Relaxed surfaces of Pd8BIn (P-3m1)

Miller indices refer to the conventional cell with roughly a = 5.6 Å, c = 20.9 Å. A slab's termination, or an adsorbate's site, needn't be the most stable one. Unless it was free, the lattice is the bulk crystal's, which may come from another functional.

A (0001) slab (4 B, 4 In and 32 Pd atoms), relaxed in PBEsol:
40
Lattice="5.654 0 0 -2.827 4.8965 0 0 0 32.8234" pbc="T T F"
Pd 0 1.587 7.215
In 2.827 1.632 7.152
Pd -1.453 4.103 7.215
Pd 1.453 4.103 7.215
B 0 3.264 8.375
In 0 0 9.591
Pd 2.827 0.028 9.602
Pd 1.437 2.434 9.602
Pd 4.217 2.434 9.602
Pd 1.453 0.839 11.867
Pd 4.201 0.839 11.867
Pd 2.827 3.219 11.867
Pd 0 3.264 11.901
B 0 0 13.07
Pd 2.827 1.632 14.206
Pd 0 1.68 14.2
Pd -1.372 4.057 14.2
Pd 1.372 4.057 14.2
Pd 0 0 16.412
Pd 2.827 0 16.412
Pd -1.414 2.448 16.412
Pd 1.414 2.448 16.412
Pd 1.455 0.84 18.623
Pd 4.2 0.84 18.623
Pd 2.827 3.217 18.623
Pd 0 3.264 18.618
B 0 0 19.754
Pd 2.827 1.632 20.923
Pd 0 1.678 20.957
Pd -1.374 4.058 20.957
Pd 1.374 4.058 20.957
In 0 0 23.233
Pd -1.39 2.462 23.221
Pd 1.39 2.462 23.221
Pd 0 4.869 23.221
B 2.827 1.632 24.448
Pd 1.374 0.793 25.609
Pd 4.28 0.793 25.609
Pd 2.827 3.31 25.609
In 0 3.264 25.672

A (10-11) slab (12 B, 12 In and 96 Pd atoms), relaxed in PBEsol with the first 48 atoms held:
120
Lattice="5.654 0 0 2.827 21.3596 0 0 0 28.3957" pbc="T T F"
Pd 1.369 3.108 11.414
Pd 4.285 3.108 11.414
Pd 5.654 0.641 11.645
Pd 2.827 0.648 11.693
Pd 4.241 19.676 11.936
Pd 7.068 19.676 11.936
Pd 2.827 17.344 12.179
Pd 5.654 17.351 12.227
Pd 4.285 14.884 12.458
Pd 7.023 14.884 12.458
Pd 5.654 12.482 12.729
In 2.827 12.507 12.763
Pd 1.442 9.936 12.979
Pd 4.212 9.936 12.979
In 5.654 7.445 13.248
Pd 2.827 7.506 13.229
Pd 1.39 4.958 13.487
Pd 4.264 4.958 13.487
B 2.827 15.86 13.553
Pd 5.654 2.565 13.722
Pd 2.827 2.523 13.765
Pd 1.453 0.103 14.01
Pd 4.201 0.103 14.01
B 5.654 10.941 14.071
Pd 2.827 19.115 14.319
Pd 5.654 19.115 14.319
B 2.827 5.929 14.567
Pd 4.28 16.767 14.628
Pd 7.028 16.767 14.628
Pd 2.827 14.305 14.916
Pd 5.654 14.346 14.873
B 5.654 1.009 15.086
Pd 4.217 11.911 15.152
Pd 7.091 11.911 15.152
In 2.827 9.425 15.391
Pd 5.654 9.363 15.41
Pd 1.385 6.934 15.659
Pd 4.269 6.934 15.659
Pd 2.827 4.388 15.909
In 5.654 4.363 15.876
Pd 1.458 1.986 16.18
Pd 4.196 1.986 16.18
Pd 5.654 20.878 16.411
Pd 2.827 20.885 16.46
Pd 4.241 18.553 16.702
Pd 7.068 18.553 16.702
Pd 5.654 16.221 16.945
Pd 2.827 16.228 16.993
Pd 5.654 18.354 7.402
Pd 4.212 20.61 7.433
Pd 7.096 20.61 7.433
Pd 2.827 18.313 7.578
Pd 4.204 15.922 7.688
Pd 7.104 15.922 7.688
In 5.654 13.528 7.876
Pd 2.827 13.58 7.961
Pd 4.274 11.038 8.18
Pd 7.034 11.038 8.18
In 2.827 8.576 8.351
Pd 5.654 8.641 8.446
Pd 1.445 6.092 8.687
Pd 4.209 6.092 8.687
B 5.654 16.907 8.764
Pd 2.827 3.699 8.927
Pd 5.654 3.699 9.061
Pd 1.358 1.24 9.22
Pd 4.296 1.24 9.22
B 2.827 12.02 9.241
B 5.654 7.045 9.735
Pd 2.827 20.193 9.68
Pd 5.654 20.191 9.661
Pd 4.22 17.825 9.89
Pd 7.088 17.825 9.89
Pd 2.827 15.431 10.105
Pd 5.654 15.361 10.141
B 2.827 2.145 10.279
Pd 4.253 13.005 10.38
Pd 7.055 13.005 10.38
Pd 2.827 10.472 10.635
In 5.654 10.538 10.572
Pd 1.443 8.049 10.876
Pd 4.211 8.049 10.876
In 2.827 5.487 11.053
Pd 5.654 5.528 11.143
Pd 4.204 13.759 17.214
Pd 7.104 13.759 17.214
Pd 2.827 11.337 17.495
In 5.654 11.377 17.585
Pd 1.384 8.815 17.762
Pd 4.27 8.815 17.762
Pd 5.654 6.385 18.005
In 2.827 6.32 18.066
Pd 1.428 3.847 18.257
Pd 4.226 3.847 18.257
B 5.654 14.728 18.351
Pd 5.654 1.417 18.526
Pd 2.827 1.477 18.499
Pd 4.215 20.365 18.724
Pd 7.093 20.365 18.724
B 2.827 9.817 18.904
Pd 5.654 17.986 19.032
Pd 2.827 18.001 19.067
B 5.654 4.83 19.396
Pd 4.191 15.641 19.393
Pd 7.117 15.641 19.393
Pd 2.827 13.18 19.566
Pd 5.654 13.175 19.704
Pd 4.272 10.775 19.949
Pd 7.036 10.775 19.949
B 5.654 21.267 19.87
Pd 2.827 8.213 20.185
In 5.654 8.28 20.283
Pd 1.448 5.807 20.457
Pd 4.206 5.807 20.457
Pd 5.654 3.258 20.666
In 2.827 3.303 20.756
Pd 1.381 0.905 20.928
Pd 4.273 0.905 20.928
Pd 2.827 19.886 20.984
Pd 5.654 19.72 21.099

A (10-12) slab (12 B, 12 In and 96 Pd atoms), relaxed in PBEsol with the first 44 atoms held:
120
Lattice="5.654 0 0 0 22.9817 0 0 0 27.4443" pbc="T T F"
Pd 1.374 18.535 11.415
Pd 4.28 18.535 11.415
Pd 0 20.895 11.6
Pd 2.827 20.895 11.6
Pd 1.374 0.274 11.785
Pd 4.28 0.274 11.785
Pd 0 2.693 12.047
Pd 2.827 2.742 12.013
Pd 1.437 5.133 12.279
Pd 4.217 5.133 12.279
In 2.827 7.615 12.561
Pd 0 7.679 12.555
Pd 1.385 10.107 12.815
Pd 4.269 10.107 12.815
B 2.827 0.938 13.024
Pd 2.827 12.65 13.099
In 0 12.667 13.137
Pd 1.458 15.056 13.331
Pd 4.196 15.056 13.331
B 0 5.858 13.538
Pd 0 17.52 13.568
Pd 2.827 17.517 13.617
Pd 1.414 19.852 13.815
Pd 4.241 19.852 13.815
Pd 0 22.187 14.012
B 2.827 10.864 14.092
Pd 2.827 22.184 14.061
Pd 1.369 1.666 14.298
Pd 4.285 1.666 14.298
Pd 0 4.072 14.531
In 2.827 4.055 14.493
B 0 15.784 14.605
Pd 1.442 6.615 14.814
Pd 4.212 6.615 14.814
Pd 2.827 9.043 15.074
In 0 9.107 15.068
Pd 1.39 11.589 15.35
Pd 4.264 11.589 15.35
Pd 0 13.98 15.616
Pd 2.827 14.029 15.582
Pd 1.453 16.448 15.845
Pd 4.201 16.448 15.845
Pd 0 18.809 16.029
Pd 2.827 18.809 16.029
Pd 0 0.043 7.42
Pd 2.827 0.002 7.416
Pd 1.472 2.397 7.406
Pd 4.182 2.397 7.406
Pd 0 4.868 7.574
Pd 2.827 4.843 7.704
Pd 1.381 7.269 7.828
Pd 4.273 7.269 7.828
In 0 9.783 8.018
Pd 2.827 9.823 8.125
Pd 1.449 12.23 8.365
Pd 4.205 12.23 8.365
B 0 3.074 8.592
In 2.827 14.746 8.587
Pd 0 14.772 8.684
Pd 1.373 17.133 8.9
Pd 4.281 17.133 8.9
B 2.827 7.988 9.046
Pd 2.827 19.591 9.079
Pd 0 19.538 9.224
Pd 1.4 21.859 9.42
Pd 4.254 21.859 9.42
B 0 12.97 9.602
Pd 0 1.331 9.69
Pd 2.827 1.309 9.661
Pd 1.454 3.791 9.89
Pd 4.2 3.791 9.89
In 0 6.189 10.015
Pd 2.827 6.214 10.116
B 2.827 17.894 10.138
Pd 1.383 8.728 10.37
Pd 4.271 8.728 10.37
Pd 0 11.157 10.641
In 2.827 11.229 10.596
Pd 1.431 13.693 10.914
Pd 4.223 13.693 10.914
Pd 0 16.124 11.156
Pd 2.827 16.072 11.172
Pd 1.442 21.182 16.199
Pd 4.212 21.182 16.199
Pd 2.827 0.6 16.477
Pd 0 0.66 16.461
Pd 1.397 3.031 16.713
Pd 4.257 3.031 16.713
In 0 5.495 17.037
Pd 2.827 5.561 16.986
Pd 1.446 7.99 17.258
Pd 4.208 7.99 17.258
Pd 0 10.503 17.5
B 0 21.82 17.486
In 2.827 10.533 17.598
Pd 1.367 12.949 17.714
Pd 4.287 12.949 17.714
B 2.827 3.75 18.028
Pd 2.827 15.475 18.035
Pd 0 15.502 18.072
Pd 1.423 17.827 18.19
Pd 4.231 17.827 18.19
Pd 2.827 20.157 18.376
Pd 0 20.107 18.52
B 0 8.73 18.577
Pd 1.455 22.568 18.728
Pd 4.199 22.568 18.728
Pd 2.827 1.95 18.948
In 0 1.973 19.043
B 2.827 13.653 18.989
Pd 1.377 4.491 19.264
Pd 4.277 4.491 19.264
Pd 0 6.899 19.508
In 2.827 6.929 19.615
Pd 1.448 9.439 19.795
Pd 4.206 9.439 19.795
Pd 0 11.847 19.901
Pd 2.827 11.836 20.015
Pd 1.344 14.279 20.159
Pd 4.31 14.279 20.159

A (10-10) slab (12 B, 12 In and 96 Pd atoms), relaxed in PBEsol with the first 53 atoms held:
120
Lattice="5.654 0 0 0 20.7908 0 0 0 29.8916" pbc="T T F"
Pd 0 2.196 12.099
Pd 2.827 2.214 12.144
In 0 9.186 12.099
Pd 2.827 9.242 12.067
B 0 12.778 12.099
Pd 0 16.276 12.099
Pd 2.827 16.246 12.15
Pd 1.414 0 12.915
Pd 4.241 0 12.915
Pd 1.39 6.821 12.901
Pd 4.264 6.821 12.901
Pd 1.437 13.97 12.929
Pd 4.217 13.97 12.929
Pd 0 4.545 13.68
Pd 2.827 4.514 13.731
B 2.827 8.013 13.731
In 2.827 11.605 13.731
Pd 0 18.576 13.686
Pd 2.827 18.594 13.731
Pd 0 11.549 13.763
Pd 1.453 2.214 14.525
Pd 4.201 2.214 14.525
Pd 1.458 16.246 14.522
Pd 4.196 16.246 14.522
Pd 1.385 9.242 14.563
Pd 4.269 9.242 14.563
Pd 2.827 13.97 15.336
Pd 0 0 15.363
Pd 2.827 0 15.363
B 0 3.343 15.363
In 0 6.789 15.363
Pd 2.827 6.821 15.39
In 0 14.002 15.363
B 0 17.448 15.363
Pd 1.458 4.545 16.205
Pd 4.196 4.545 16.205
Pd 1.385 11.549 16.163
Pd 4.269 11.549 16.163
Pd 1.453 18.576 16.202
Pd 4.201 18.576 16.202
Pd 0 2.214 17.041
Pd 2.827 2.196 16.995
Pd 0 9.242 16.963
In 2.827 9.186 16.995
B 2.827 12.778 16.995
Pd 0 16.246 17.047
Pd 2.827 16.276 16.995
Pd 1.414 0 17.812
Pd 4.241 0 17.812
Pd 1.437 6.821 17.798
Pd 4.217 6.821 17.798
Pd 1.39 13.97 17.825
Pd 4.264 13.97 17.825
In 2.827 9.055 7.29
Pd 0 9.329 7.295
Pd 1.429 6.754 7.988
Pd 4.225 6.754 7.988
Pd 2.827 4.5 8.75
B 0 7.95 8.787
In 0 11.607 8.815
Pd 0 4.518 8.906
Pd 2.827 11.439 8.852
Pd 2.827 18.655 8.886
Pd 0 18.533 9.04
Pd 1.366 2.194 9.629
Pd 4.288 2.194 9.629
Pd 1.433 9.201 9.702
Pd 4.221 9.201 9.702
Pd 1.368 16.222 9.658
Pd 4.286 16.222 9.658
In 2.827 13.971 10.285
B 2.827 3.326 10.432
In 2.827 6.74 10.421
Pd 0 13.908 10.358
B 2.827 17.438 10.437
Pd 2.827 0.011 10.516
Pd 0 6.809 10.501
Pd 0 20.787 10.491
Pd 1.447 11.569 11.241
Pd 4.207 11.569 11.241
Pd 1.378 4.532 11.323
Pd 4.276 4.532 11.323
Pd 1.388 18.572 11.357
Pd 4.266 18.572 11.357
Pd 0 4.54 18.624
Pd 2.827 4.591 18.569
Pd 2.827 11.51 18.641
Pd 0 18.57 18.607
Pd 2.827 18.551 18.585
B 0 8.054 18.686
In 0 11.564 18.691
Pd 1.392 2.268 19.38
Pd 4.262 2.268 19.38
Pd 1.385 16.248 19.412
Pd 4.269 16.248 19.412
Pd 1.453 9.234 19.534
Pd 4.201 9.234 19.534
Pd 0 0.016 20.115
Pd 2.827 0.029 20.14
Pd 0 13.981 20.196
B 2.827 3.415 20.271
Pd 0 6.826 20.288
In 2.827 13.982 20.274
B 2.827 17.449 20.313
In 2.827 6.888 20.359
Pd 1.445 11.602 21.042
Pd 4.209 11.602 21.042
Pd 1.376 4.618 21.092
Pd 4.278 4.618 21.092
Pd 1.36 18.607 21.103
Pd 4.294 18.607 21.103
Pd 0 2.325 21.745
Pd 0 16.313 21.806
Pd 2.827 2.326 21.93
B 0 12.735 21.92
Pd 2.827 16.326 21.994
Pd 1.382 0.134 22.409
Pd 4.272 0.134 22.409
Pd 1.403 14.049 22.579
Pd 4.251 14.049 22.579
